Relaxed structures from a DFT study of interstitial H near the interface of nitrided SiO2 on the polar faces of 4H-SiC

They can include metastable forms and reference structures, such as a clean host or a free molecule. Learned potentials proposed many of the starting structures, and made any amorphous part.

A periodic cell (C83H4N13O62Si122, net moment 1 μB), relaxed in r2SCAN:
284
Lattice="11.0972 0 0 -0.4268 11.089 0 -0.4669 -0.38 26.8402" pbc="T T T"
C 7.972 0.698 0.556
C 2.015 2.064 0.724
C 3.277 7.29 0.699
C 0.198 7.947 0.685
C 10.114 2.941 0.798
C 6.334 6.521 0.76
N 4.981 1.386 0.934
C 1.193 5.063 0.877
N 8.35 8.791 0.899
N 5.381 9.575 0.877
N 10.521 10.977 0.906
N 7.073 3.614 0.972
N 4.168 4.292 0.986
N 9.229 5.831 1.015
N 2.423 10.257 0.951
Si 9.708 1.141 1.322
Si 5.009 7.859 1.288
Si 1.973 8.556 1.333
Si 10.024 9.292 1.297
Si 7.08 10.013 1.268
Si 1.553 0.333 1.372
Si 6.658 1.91 1.353
Si 3.735 2.597 1.379
Si 0.744 3.336 1.435
Si 8.757 4.143 1.431
Si 5.819 4.785 1.439
Si 2.92 5.522 1.439
Si 8.029 7.082 1.421
Si 4.112 10.767 1.37
Si -0.183 6.256 1.474
C 9.649 1.148 3.226
C 6.674 1.872 3.249
C 4.961 7.784 3.205
C 1.958 8.509 3.235
C 10.092 9.251 3.219
C 7.094 10.041 3.196
C 1.541 0.394 3.262
C 3.675 2.606 3.274
C 0.71 3.346 3.305
C 8.798 4.099 3.304
C 5.821 4.842 3.31
C 2.845 5.576 3.307
C -0.154 6.299 3.327
C 7.949 7.069 3.294
C 4.104 10.749 3.257
Si 6.237 0.156 3.883
Si 3.246 0.885 3.905
Si 0.261 1.621 3.902
Si 8.369 2.368 3.9
Si 5.384 3.104 3.91
Si 2.412 3.844 3.93
Si 10.51 4.574 3.936
Si 7.521 5.339 3.931
Si 4.543 6.076 3.915
Si 1.553 6.801 3.919
Si 9.657 7.551 3.919
Si 6.663 8.31 3.867
Si 3.673 9.021 3.868
Si 0.686 9.756 3.883
Si 8.801 10.503 3.856
C 6.222 0.16 5.782
C 3.234 0.897 5.801
C 0.246 1.633 5.799
C 8.357 2.373 5.797
C 5.368 3.113 5.803
C 2.388 3.856 5.817
C 10.498 4.589 5.82
C 7.507 5.339 5.815
C 4.521 6.084 5.804
C 1.535 6.814 5.81
C 9.642 7.556 5.807
C 6.644 8.302 5.772
C 3.659 9.028 5.775
C 0.677 9.767 5.787
C 8.785 10.507 5.766
Si 1.526 0.405 6.425
Si 9.635 1.141 6.417
Si 6.645 1.882 6.419
Si 3.658 2.62 6.436
Si 0.679 3.358 6.439
Si 8.783 4.101 6.428
Si 5.792 4.846 6.425
Si 2.812 5.586 6.437
Si -0.175 6.322 6.432
Si 7.925 7.07 6.42
Si 4.939 7.808 6.416
Si 1.955 8.54 6.425
Si 10.065 9.284 6.416
Si 7.072 10.022 6.404
Si 4.087 10.754 6.416
C 1.515 0.417 8.319
C 9.623 1.149 8.308
C 6.626 1.893 8.305
C 3.636 2.63 8.326
C 0.664 3.368 8.328
C 8.768 4.111 8.31
C 5.771 4.85 8.308
C 2.792 5.589 8.325
C -0.189 6.33 8.318
C 7.911 7.074 8.309
C 4.921 7.81 8.304
C 1.941 8.549 8.319
C 10.052 9.293 8.305
C 7.056 10.026 8.295
C 4.072 10.763 8.313
Si 10.909 -0.075 8.949
Si 7.906 0.662 8.93
Si 10.047 2.88 8.939
Si 7.053 3.623 8.929
Si 9.198 5.841 8.938
Si 6.194 6.579 8.936
Si 0.227 8.059 8.947
Si 8.34 8.806 8.928
Si 5.347 9.528 8.944
Si 4.914 1.406 8.95
Si 1.932 2.136 8.98
Si 4.065 4.354 8.955
Si 1.084 5.097 8.963
Si 3.217 7.313 8.956
Si 2.361 10.276 8.955
C 7.887 0.672 10.815
C 4.889 1.423 10.846
C 10.03 2.889 10.823
C 7.038 3.636 10.81
C 4.049 4.358 10.849
C 9.191 5.852 10.831
C 6.178 6.582 10.828
C 0.209 8.072 10.844
C 8.326 8.82 10.815
C 5.327 9.524 10.846
C 10.901 -0.065 10.85
C 1.906 2.144 10.903
C 1.071 5.104 10.863
C 3.199 7.31 10.855
C 2.348 10.282 10.854
Si 9.602 1.165 11.431
Si 6.604 1.917 11.432
Si 8.747 4.12 11.424
Si 7.893 7.092 11.411
Si 7.032 10.037 11.445
Si 1.5 0.411 11.539
Si 3.605 2.658 11.529
Si 0.615 3.388 11.509
Si 5.752 4.855 11.452
Si 2.779 5.581 11.499
Si -0.197 6.349 11.487
Si 4.898 7.792 11.501
Si 1.918 8.552 11.465
Si 10.025 9.312 11.466
Si 4.058 10.782 11.457
C 9.576 1.17 13.294
C 6.591 1.932 13.297
C 8.719 4.131 13.3
C 5.745 4.862 13.344
C 7.877 7.099 13.26
C 1.917 8.558 13.335
C 7.015 10.042 13.328
C 4.058 10.796 13.335
C 0.561 3.417 13.419
C 2.78 5.571 13.388
C -0.193 6.381 13.398
C 4.878 7.779 13.443
C 9.993 9.338 13.373
C 1.502 0.392 13.51
C 3.574 2.688 13.452
Si 7.443 5.38 13.84
Si 6.183 0.206 13.932
Si 8.305 2.411 13.896
Si 9.552 7.617 13.918
Si 3.62 9.085 13.922
Si 8.696 10.566 13.942
Si 3.238 0.938 14.04
Si 0.162 1.657 13.995
Si 5.333 3.161 14.003
Si 10.368 4.675 13.987
Si 1.584 6.832 14.023
Si 6.609 8.311 13.973
Si 2.22 3.938 14.143
Si 4.468 6.013 14.091
Si 0.598 9.71 14.062
H 6.65 8.316 15.45
O 8.331 2.231 15.532
O 7.541 5.502 15.465
O 10.059 4.91 15.617
N 9.342 7.596 15.63
O 3.436 9.233 15.55
O 8.501 10.748 15.583
N 6.266 0.42 15.676
O 3.581 1.008 15.662
O 4.558 5.641 15.732
N 2.024 6.923 15.74
N 5.362 3.095 15.766
N 0.581 9.239 15.764
C 1.709 4.153 16.03
Si 7.889 0.788 16.17
H 0.906 3.427 16.196
Si 8.936 5.995 16.154
Si 2.126 8.569 16.224
Si 5.031 1.457 16.299
H 2.509 3.786 16.671
Si -0.568 8.263 16.668
Si 5.071 4.471 16.774
Si 1.314 5.823 16.916
O 0.038 6.843 17.253
O 7.95 0.931 17.744
O 8.597 6.066 17.708
O 6.161 5.127 17.782
O 2.25 8.711 17.793
O 4.946 1.445 17.919
O 4.032 3.866 17.933
O 10.041 8.996 18.032
Si 7.183 6.148 18.489
O 1.581 5.545 18.569
O 6.554 7.649 18.558
O 0.655 0.11 18.696
Si 4.081 2.5 18.82
O 2.617 1.841 19.067
Si 7.829 0.297 19.213
Si 10.241 10.088 19.197
O 6.236 10.249 19.227
Si 2.648 8.779 19.336
O 4.216 8.44 19.465
Si 5.806 8.707 19.539
O 8.819 10.717 19.544
Si 1.908 0.521 19.651
O 2.473 10.321 19.807
Si 0.938 6.226 19.944
O 7.646 5.701 19.96
O 1.634 7.718 20.037
O 10.389 6.03 20.058
O 7.64 1.575 20.177
O 4.747 2.725 20.261
Si 9.037 5.39 20.738
O -0.306 9.561 20.658
O 9.124 3.76 20.871
O 6.222 8.392 21.062
O 1.313 0.747 21.157
Si 8.094 2.597 21.355
O 1.39 5.572 21.374
Si 5.276 2.546 21.771
O 6.715 3.289 21.884
Si 0.231 10.517 21.874
O 7.66 10.369 22.062
O 5.563 0.996 22.155
O 8.757 6.014 22.203
Si 6.661 9.145 22.406
O 8.794 1.743 22.544
O 10.555 -0.16 22.849
O 4.158 3.054 22.81
O 1.333 9.825 22.837
Si 9.012 0.209 23.012
Si 1.424 5.729 22.98
O 5.406 9.739 23.232
O 7.444 8.086 23.293
Si 7.851 6.544 23.418
O 2.43 6.909 23.437
Si 5.349 0.161 23.523
O 1.986 4.333 23.54
O 6.507 5.662 23.661
O 0.029 6.039 23.737
O 3.781 0.167 23.822
Si 3.316 3.612 24.066
Si 2.102 10.318 24.177
O 8.586 -0.101 24.561
O 8.738 6.551 24.749
O 4.664 7.28 24.677
O 6.149 0.81 24.793
O 4.322 4.637 24.813
Si 5.402 5.839 24.823
Si 3.068 7.495 24.793
O 2.659 9.034 24.967
O 1.578 0.119 25.129
O 2.721 2.501 25.089
Si 10.203 6.019 25.071
O -0.013 2.145 25.211
O 8.311 2.292 25.324
Si 7.615 0.807 25.512
O 9.98 4.444 25.452
Si 1.468 1.642 25.684
Si 9.754 2.881 25.812
O 2.581 6.672 26.115
O -0.249 7.12 26.118
O 6.205 5.887 26.22
H 0.776 4.683 26.627

A periodic cell (C83H4N13O62Si122, charge -1), relaxed in r2SCAN:
284
Lattice="11.0972 0 0 -0.4268 11.089 0 -0.4669 -0.38 26.8402" pbc="T T T"
C 7.973 0.698 0.556
C 2.016 2.064 0.723
C 3.277 7.29 0.7
C 0.199 7.946 0.685
C 10.115 2.94 0.798
C 6.334 6.52 0.76
N 4.982 1.386 0.933
C 1.194 5.062 0.876
N 8.351 8.79 0.897
N 5.382 9.574 0.876
N 2.424 10.257 0.95
N 10.522 10.977 0.905
N 7.074 3.614 0.97
N 4.169 4.291 0.984
N 9.229 5.831 1.012
Si 9.709 1.14 1.326
Si 5.01 7.858 1.291
Si 1.974 8.555 1.336
Si 10.025 9.291 1.3
Si 7.081 10.012 1.272
Si 1.554 0.332 1.375
Si 6.659 1.909 1.356
Si 3.736 2.596 1.382
Si 0.745 3.336 1.438
Si 8.757 4.142 1.434
Si 5.82 4.784 1.442
Si 2.921 5.521 1.442
Si 8.029 7.081 1.424
Si 4.112 10.767 1.373
Si -0.182 6.255 1.476
C 9.65 1.147 3.225
C 6.675 1.871 3.249
C 4.962 7.784 3.205
C 1.958 8.509 3.234
C 10.093 9.25 3.218
C 7.095 10.041 3.195
C 1.542 0.394 3.261
C 3.675 2.605 3.273
C 0.711 3.345 3.304
C 8.799 4.099 3.303
C 5.822 4.841 3.309
C 2.846 5.575 3.306
C -0.153 6.299 3.326
C 7.95 7.068 3.293
C 4.105 10.748 3.257
Si 6.238 0.155 3.886
Si 3.247 0.885 3.909
Si 0.262 1.621 3.907
Si 8.37 2.368 3.904
Si 5.385 3.104 3.914
Si 2.413 3.843 3.934
Si 10.511 4.574 3.94
Si 7.522 5.338 3.935
Si 4.544 6.076 3.918
Si 1.554 6.8 3.922
Si 9.658 7.551 3.922
Si 6.664 8.31 3.871
Si 3.674 9.021 3.871
Si 0.686 9.756 3.888
Si 8.802 10.503 3.86
C 6.223 0.16 5.78
C 3.234 0.896 5.8
C 0.247 1.633 5.797
C 8.358 2.373 5.796
C 5.368 3.113 5.801
C 2.389 3.856 5.816
C 10.498 4.588 5.82
C 7.508 5.339 5.814
C 4.522 6.083 5.803
C 1.536 6.814 5.808
C 9.643 7.556 5.806
C 6.645 8.302 5.771
C 3.66 9.028 5.773
C 0.678 9.767 5.786
C 8.787 10.507 5.765
Si 1.527 0.405 6.433
Si 9.636 1.141 6.424
Si 6.646 1.882 6.425
Si 3.658 2.62 6.442
Si 0.679 3.358 6.447
Si 8.784 4.1 6.435
Si 5.793 4.845 6.43
Si 2.812 5.585 6.442
Si -0.175 6.322 6.438
Si 7.926 7.07 6.425
Si 4.939 7.808 6.421
Si 1.955 8.54 6.429
Si 10.066 9.284 6.422
Si 7.073 10.022 6.409
Si 4.088 10.754 6.42
C 1.516 0.417 8.318
C 9.624 1.149 8.307
C 6.627 1.893 8.303
C 3.636 2.629 8.325
C 0.665 3.367 8.328
C 8.77 4.11 8.31
C 5.772 4.85 8.308
C 2.794 5.588 8.322
C -0.189 6.33 8.316
C 7.912 7.074 8.308
C 4.922 7.81 8.303
C 1.942 8.548 8.315
C 10.053 9.294 8.304
C 7.057 10.025 8.292
C 4.074 10.763 8.309
Si 7.908 0.662 8.937
Si 7.055 3.622 8.935
Si 9.199 5.84 8.944
Si 6.195 6.578 8.94
Si 8.342 8.807 8.934
Si 5.348 9.528 8.948
Si 10.91 -0.073 8.962
Si 4.914 1.406 8.955
Si 1.93 2.135 8.994
Si 10.05 2.878 8.951
Si 4.065 4.352 8.961
Si 1.085 5.096 8.972
Si 3.217 7.312 8.96
Si 0.227 8.059 8.953
Si 2.362 10.275 8.961
C 7.888 0.672 10.811
C 4.888 1.423 10.843
C 10.031 2.889 10.825
C 7.039 3.636 10.81
C 4.05 4.357 10.848
C 9.192 5.852 10.831
C 6.18 6.581 10.827
C 0.209 8.073 10.843
C 8.328 8.82 10.815
C 5.329 9.524 10.843
C 2.349 10.282 10.844
C 10.901 -0.062 10.852
C 1.905 2.145 10.903
C 1.071 5.102 10.858
C 3.2 7.309 10.853
Si 6.606 1.913 11.435
Si 8.752 4.116 11.432
Si 7.896 7.092 11.414
Si 7.034 10.041 11.448
Si 9.611 1.168 11.465
Si 3.599 2.655 11.534
Si 0.612 3.379 11.544
Si 5.752 4.853 11.455
Si 2.776 5.579 11.501
Si -0.192 6.347 11.49
Si 4.899 7.792 11.501
Si 1.919 8.557 11.465
Si 10.028 9.319 11.473
Si 4.053 10.78 11.455
Si 1.496 0.416 11.572
C 9.576 1.174 13.3
C 6.587 1.932 13.295
C 8.72 4.13 13.304
C 5.746 4.861 13.344
C 7.88 7.099 13.261
C 1.919 8.557 13.332
C 7.015 10.042 13.326
C 4.06 10.795 13.329
C 3.57 2.686 13.45
C 0.557 3.417 13.415
C 2.782 5.57 13.387
C -0.194 6.385 13.397
C 4.88 7.778 13.438
C 9.994 9.344 13.376
C 1.506 0.388 13.487
Si 7.448 5.376 13.839
Si 6.181 0.205 13.926
Si 8.316 2.398 13.893
Si 9.558 7.623 13.915
Si 3.621 9.087 13.913
Si 8.7 10.589 13.942
Si 3.216 0.93 14.029
Si 5.326 3.155 13.995
Si 10.385 4.662 13.983
Si 1.584 6.832 14.015
Si 6.611 8.315 13.968
Si 2.199 3.932 14.139
Si 4.466 6.013 14.084
Si 0.606 9.736 14.054
Si 0.162 1.651 14.266
H 6.649 8.314 15.445
O 8.29 2.24 15.534
O 7.542 5.508 15.465
O 3.445 9.229 15.544
O 10.065 4.92 15.616
N 9.348 7.599 15.63
O 8.47 10.732 15.586
N 6.254 0.416 15.673
O 3.573 1.001 15.655
O 4.564 5.649 15.73
N 2.024 6.927 15.734
N 5.349 3.094 15.763
N 0.587 9.244 15.762
C 1.708 4.162 16.033
Si 8.941 5.997 16.146
Si 7.879 0.79 16.161
H 0.905 3.427 16.172
Si 2.129 8.572 16.211
Si 5.017 1.452 16.286
H 2.495 3.772 16.674
Si -0.559 8.269 16.659
Si 5.066 4.471 16.764
Si 1.317 5.823 16.904
O 0.05 6.855 17.264
O 7.933 0.932 17.742
O 8.599 6.071 17.703
O 6.159 5.125 17.778
O 2.269 8.715 17.784
O 4.934 1.442 17.912
O 4.035 3.874 17.939
O 10.044 8.998 18.03
Si 7.183 6.146 18.475
O 1.584 5.548 18.57
O 6.55 7.646 18.561
O 0.652 0.117 18.704
Si 4.08 2.502 18.809
O 2.616 1.85 19.082
Si 7.826 0.297 19.203
Si 10.238 10.091 19.189
O 6.232 10.247 19.239
Si 2.647 8.783 19.326
O 4.213 8.441 19.484
Si 5.805 8.704 19.54
O 8.814 10.717 19.544
Si 1.908 0.526 19.649
O 2.47 10.325 19.807
Si 0.937 6.233 19.929
O 7.643 5.699 19.953
O 1.627 7.727 20.032
O 10.387 6.033 20.058
O 7.64 1.57 20.18
O 4.753 2.72 20.256
Si 9.034 5.391 20.727
O -0.314 9.565 20.658
O 9.122 3.761 20.872
O 6.227 8.386 21.065
O 1.316 0.748 21.161
Si 8.094 2.595 21.351
O 1.387 5.583 21.368
Si 5.277 2.542 21.763
O 6.716 3.284 21.887
Si 0.23 10.518 21.869
O 7.663 10.367 22.068
O 5.563 0.992 22.154
O 8.752 6.013 22.196
Si 6.664 9.143 22.405
O 8.796 1.744 22.544
O 4.16 3.05 22.806
O 1.331 9.823 22.836
O 10.559 -0.159 22.853
Si 9.015 0.21 23.013
Si 1.422 5.732 22.971
O 5.408 9.737 23.233
O 7.444 8.085 23.297
Si 7.85 6.542 23.413
O 2.428 6.909 23.438
Si 5.351 0.159 23.521
O 1.987 4.334 23.528
O 6.505 5.661 23.659
O 0.029 6.037 23.736
O 3.783 0.164 23.823
Si 3.315 3.612 24.057
Si 2.101 10.318 24.174
O 8.59 -0.098 24.563
O 8.737 6.544 24.745
O 4.662 7.279 24.673
O 6.151 0.809 24.791
O 4.319 4.638 24.806
Si 5.399 5.839 24.821
Si 3.066 7.495 24.793
O 2.658 9.033 24.965
O 1.579 0.12 25.127
O 2.717 2.504 25.082
Si 10.203 6.017 25.07
O -0.014 2.142 25.211
O 8.311 2.293 25.325
Si 7.616 0.807 25.514
O 9.982 4.441 25.45
Si 1.468 1.642 25.685
Si 9.755 2.88 25.814
O 2.582 6.671 26.115
O -0.251 7.12 26.116
O 6.201 5.886 26.218
H 0.778 4.683 26.627

A periodic cell (C83H4N13O62Si122, charge +1), relaxed in HSE06:
284
Lattice="11.0972 0 0 -0.4268 11.089 0 -0.4669 -0.38 26.8402" pbc="T T T"
C 7.977 0.697 0.571
C 2.02 2.064 0.741
C 3.28 7.293 0.708
C 0.196 7.943 0.692
C 10.116 2.94 0.82
C 6.331 6.522 0.769
C 1.194 5.063 0.897
N 8.351 8.791 0.923
N 5.383 9.575 0.904
N 10.524 10.976 0.93
N 4.985 1.385 0.959
N 7.076 3.614 0.997
N 4.171 4.291 1.011
N 9.227 5.83 1.041
N 2.426 10.256 0.975
Si 9.711 1.139 1.337
Si 5.01 7.86 1.307
Si 1.972 8.554 1.345
Si 10.026 9.29 1.312
Si 7.082 10.013 1.284
Si 1.556 0.332 1.386
Si 6.662 1.909 1.368
Si 3.739 2.597 1.396
Si 0.747 3.335 1.45
Si 8.757 4.142 1.45
Si 8.027 7.082 1.436
Si 4.114 10.767 1.39
Si 5.821 4.786 1.456
Si 2.924 5.524 1.452
Si -0.184 6.255 1.489
C 9.65 1.147 3.242
C 4.961 7.785 3.222
C 1.958 8.509 3.249
C 10.094 9.25 3.234
C 7.095 10.042 3.212
C 1.542 0.395 3.277
C 6.676 1.871 3.265
C 3.676 2.606 3.291
C 0.712 3.345 3.321
C 8.799 4.098 3.322
C 5.822 4.843 3.327
C 2.846 5.577 3.322
C -0.154 6.3 3.344
C 7.948 7.069 3.31
C 4.105 10.749 3.276
Si 6.238 0.156 3.892
Si 3.248 0.886 3.913
Si 0.262 1.62 3.909
Si 8.37 2.367 3.908
Si 5.386 3.104 3.917
Si 2.414 3.845 3.937
Si 10.511 4.574 3.943
Si 7.523 5.34 3.94
Si 4.544 6.077 3.924
Si 1.554 6.801 3.926
Si 9.657 7.551 3.926
Si 6.663 8.311 3.876
Si 3.673 9.021 3.876
Si 0.687 9.756 3.89
Si 8.803 10.502 3.863
C 6.222 0.16 5.793
C 3.235 0.897 5.811
C 0.247 1.633 5.808
C 8.357 2.373 5.806
C 5.369 3.114 5.811
C 2.39 3.857 5.826
C 10.498 4.589 5.83
C 7.507 5.34 5.825
C 4.521 6.084 5.815
C 1.536 6.815 5.819
C 9.642 7.556 5.816
C 6.644 8.303 5.782
C 3.659 9.028 5.785
C 0.677 9.767 5.795
C 8.786 10.507 5.775
Si 1.528 0.404 6.421
Si 9.635 1.14 6.413
Si 6.646 1.882 6.419
Si 3.66 2.621 6.434
Si 0.68 3.359 6.435
Si 8.783 4.102 6.426
Si 5.793 4.846 6.425
Si 2.813 5.586 6.436
Si -0.175 6.322 6.43
Si 7.924 7.071 6.419
Si 4.939 7.809 6.417
Si 1.956 8.541 6.425
Si 10.065 9.283 6.413
Si 7.072 10.022 6.404
Si 4.087 10.754 6.416
C 1.516 0.417 8.321
C 9.622 1.149 8.31
C 6.626 1.893 8.309
C 3.638 2.631 8.328
C 0.665 3.369 8.331
C 8.768 4.113 8.311
C 5.771 4.851 8.311
C 2.793 5.589 8.329
C -0.189 6.33 8.321
C 7.91 7.074 8.312
C 4.921 7.811 8.308
C 1.942 8.549 8.324
C 10.052 9.291 8.306
C 7.055 10.026 8.299
C 4.072 10.763 8.319
Si 10.908 -0.079 8.932
Si 7.904 0.662 8.919
Si 4.915 1.406 8.945
Si 10.046 2.882 8.922
Si 7.052 3.624 8.922
Si 4.066 4.355 8.95
Si 9.197 5.843 8.931
Si 6.194 6.579 8.931
Si 0.227 8.058 8.941
Si 8.339 8.805 8.921
Si 5.347 9.526 8.941
Si 2.363 10.275 8.945
Si 1.935 2.138 8.963
Si 1.085 5.099 8.952
Si 3.219 7.313 8.952
C 10.899 -0.067 10.841
C 7.882 0.671 10.814
C 4.888 1.424 10.845
C 10.03 2.89 10.816
C 7.037 3.637 10.805
C 4.049 4.359 10.845
C 9.192 5.853 10.826
C 6.178 6.582 10.824
C 0.21 8.071 10.841
C 8.326 8.82 10.81
C 5.325 9.524 10.845
C 1.909 2.145 10.895
C 1.073 5.108 10.864
C 3.199 7.31 10.854
C 2.352 10.278 10.857
Si 9.592 1.162 11.382
Si 6.602 1.923 11.423
Si 8.742 4.126 11.409
Si 5.753 4.858 11.443
Si 7.891 7.092 11.398
Si 7.031 10.032 11.436
Si 1.506 0.404 11.479
Si 3.614 2.663 11.521
Si 0.619 3.398 11.457
Si 2.786 5.584 11.493
Si -0.202 6.352 11.48
Si 4.899 7.791 11.496
Si 1.917 8.544 11.459
Si 10.023 9.303 11.453
Si 4.065 10.783 11.451
C 7.878 7.101 13.246
C 9.582 1.168 13.288
C 6.596 1.933 13.288
C 8.718 4.133 13.286
C 5.746 4.863 13.334
C 1.916 8.559 13.327
C 7.015 10.044 13.318
C 4.058 10.798 13.328
C 3.576 2.693 13.443
C 0.561 3.412 13.433
C 2.779 5.57 13.38
C -0.191 6.377 13.391
C 4.877 7.778 13.436
C 9.994 9.333 13.359
C 1.497 0.397 13.54
Si 0.182 1.655 13.664
Si 7.441 5.387 13.829
Si 6.186 0.209 13.925
Si 8.296 2.426 13.887
Si 9.549 7.611 13.911
Si 3.619 9.083 13.916
Si 8.694 10.544 13.932
Si 3.262 0.95 14.037
Si 5.34 3.166 13.999
Si 10.348 4.688 13.984
Si 1.583 6.83 14.023
Si 6.609 8.309 13.963
Si 2.242 3.943 14.144
Si 4.47 6.012 14.087
Si 0.59 9.684 14.06
O 7.546 5.508 15.447
H 6.657 8.321 15.439
O 8.361 2.22 15.512
O 3.429 9.233 15.538
O 10.047 4.908 15.605
N 9.335 7.604 15.616
O 8.515 10.76 15.56
N 6.276 0.428 15.662
O 3.594 1.015 15.651
O 4.552 5.626 15.718
N 2.025 6.913 15.731
N 0.582 9.225 15.749
N 5.373 3.098 15.755
C 1.706 4.152 16.018
Si 7.895 0.787 16.161
H 0.904 3.43 16.196
Si 8.932 6.004 16.15
Si 2.129 8.557 16.215
Si 5.042 1.465 16.295
H 2.513 3.797 16.659
Si -0.568 8.256 16.661
Si 5.074 4.469 16.772
Si 1.309 5.822 16.916
O 0.017 6.819 17.212
O 7.959 0.926 17.728
O 8.579 6.084 17.694
O 6.161 5.129 17.769
O 2.245 8.688 17.779
O 4.952 1.451 17.906
O 4.031 3.856 17.916
O 10.072 8.992 18.024
Si 7.174 6.152 18.491
O 1.563 5.548 18.559
O 6.53 7.642 18.562
O 0.63 0.13 18.682
Si 4.075 2.492 18.813
O 2.61 1.831 19.024
Si 7.823 0.283 19.198
Si 10.24 10.09 19.193
O 6.223 10.246 19.192
Si 2.634 8.773 19.326
O 4.2 8.447 19.458
Si 5.79 8.713 19.535
O 8.8 10.678 19.512
Si 1.894 0.525 19.63
O 2.445 10.318 19.771
O 7.65 5.699 19.951
Si 0.929 6.22 19.95
O 1.619 7.712 20.019
O 10.385 6.012 20.054
O 7.646 1.557 20.161
O 4.719 2.702 20.26
Si 9.033 5.372 20.736
O -0.3 9.587 20.653
O 9.112 3.744 20.847
O 1.318 0.765 21.135
O 6.203 8.422 21.057
Si 8.082 2.586 21.339
O 1.382 5.585 21.381
Si 5.265 2.537 21.77
O 6.702 3.281 21.847
Si 0.236 10.546 21.87
O 7.678 10.362 22.066
O 5.56 0.995 22.169
O 8.752 5.98 22.203
Si 6.67 9.147 22.405
O 8.77 1.745 22.539
O 10.56 -0.124 22.835
O 4.16 3.054 22.812
O 1.337 9.863 22.834
Si 9.013 0.217 23.013
Si 1.422 5.725 22.99
O 5.431 9.745 23.247
O 7.452 8.068 23.26
Si 7.855 6.531 23.416
Si 5.362 0.16 23.539
O 1.993 4.326 23.523
O 2.421 6.903 23.454
O 6.512 5.66 23.684
O 3.798 0.158 23.847
O 0.034 6.024 23.761
Si 3.319 3.614 24.065
Si 2.104 10.328 24.185
O 8.596 -0.091 24.561
O 8.746 6.556 24.743
O 4.656 7.279 24.674
O 6.163 0.81 24.805
O 4.319 4.641 24.811
Si 5.396 5.844 24.832
Si 3.063 7.498 24.802
O 2.638 9.031 24.965
O 1.587 0.132 25.14
O 2.721 2.514 25.098
Si 10.202 6.019 25.087
O -0.005 2.16 25.237
O 8.324 2.29 25.346
Si 7.627 0.808 25.521
O 9.976 4.452 25.486
Si 1.475 1.651 25.696
Si 9.76 2.886 25.834
O 2.594 6.69 26.14
O -0.262 7.116 26.145
O 6.176 5.897 26.24
H 0.771 4.683 26.649
